Relaxed crystal structures

Ba2ZrF8 (Pnma), relaxed in r2SCAN+rVV10:
{"group": "Pnma", "cell": {"a": 9.547, "b": 5.57, "c": 11.888}, "sites": [["Ba", "4c", 0.0591, 0.25, 0.1608], ["Ba", "4c", 0.1404, 0.25, 0.5576], ["Zr", "4c", 0.2565, 0.25, 0.858], ["F", "4c", 0.3497, 0.25, 0.0267], ["F", "4c", 0.3695, 0.25, 0.6912], ["F", "8d", 0.0903, 0.0113, 0.3638], ["F", "8d", 0.14, 0.0133, 0.9603], ["F", "8d", 0.1596, 0.0068, 0.7519]]}

NF3 (R3m), relaxed in r2SCAN+rVV10:
{"group": "R3m", "cell": {"a": 7.37, "c": 3.444}, "sites": [["N", "3a", 0, 0, 0.169], ["F", "9b", 0.0969, -0.0969, -0.0099]]}

OF2 (Aea2), relaxed in r2SCAN+rVV10:
{"group": "Aea2", "cell": {"a": 5.371, "b": 6.024, "c": 5.14}, "sites": [["O", "4a", 0, 0, 0], ["F", "8b", 0.1091, 0.1551, 0.1688]]}

CF4 (I-43m), relaxed in r2SCAN+rVV10:
{"group": "I-43m", "cell": {"a": 5.096}, "sites": [["C", "2a", 0, 0, 0], ["F", "8c", 0.15, 0.15, 0.15]]}

NF3 (Fd-3), relaxed in r2SCAN+rVV10:
{"group": "Fd-3", "origin": 1, "cell": {"a": 12.747}, "sites": [["N", "32e", -0.1392, -0.1392, -0.1392], ["F", "96g", -0.0435, 0.1098, 0.1806]]}

NF3 (P63), relaxed in r2SCAN+rVV10:
{"group": "P6_3", "cell": {"a": 6.019, "c": 3.657}, "sites": [["N", "2b", "1/3", "2/3", 0.178], ["F", "6c", 0.5635, 0.7324, 0.0091]]}

NF3 (P63mc), relaxed in r2SCAN+rVV10:
{"group": "P6_3mc", "cell": {"a": 5.074, "c": 4.844}, "sites": [["N", "2b", "1/3", "2/3", 0], ["F", "6c", 0.1928, 0.8072, 0.128]]}

NOF3 (R3m), relaxed in r2SCAN+rVV10:
{"group": "R3m", "cell": {"a": 7.284, "c": 4.52}, "sites": [["N", "3a", 0, 0, 0.148], ["O", "3a", 0, 0, 0.4024], ["F", "9b", 0.1013, -0.1013, 0.0002]]}

NF3 (I-43d), relaxed in r2SCAN+rVV10:
{"group": "I-43d", "cell": {"a": 9.668}, "sites": [["N", "16c", -0.0151, -0.0151, -0.0151], ["F", "48e", 0.0522, -0.1088, -0.0994]]}

NF3 (Pa-3), relaxed in r2SCAN+rVV10:
{"group": "Pa-3", "cell": {"a": 7.591}, "sites": [["N", "8c", 0.1549, 0.1549, 0.1549], ["F", "24d", 0.0491, 0.0342, 0.2406]]}

NF3 (P-1), relaxed in r2SCAN+rVV10:
{"group": "P-1", "cell": {"a": 4.331, "b": 4.557, "c": 6.11, "alpha": 104.57, "beta": 95.36, "gamma": 116.36}, "sites": [["N", "2i", 0.1853, 0.3487, 0.1767], ["F", "2i", 0.0622, 0.1943, 0.3404], ["F", "2i", 0.3182, 0.6941, 0.2998], ["F", "2i", 0.4936, 0.3257, 0.1714]]}
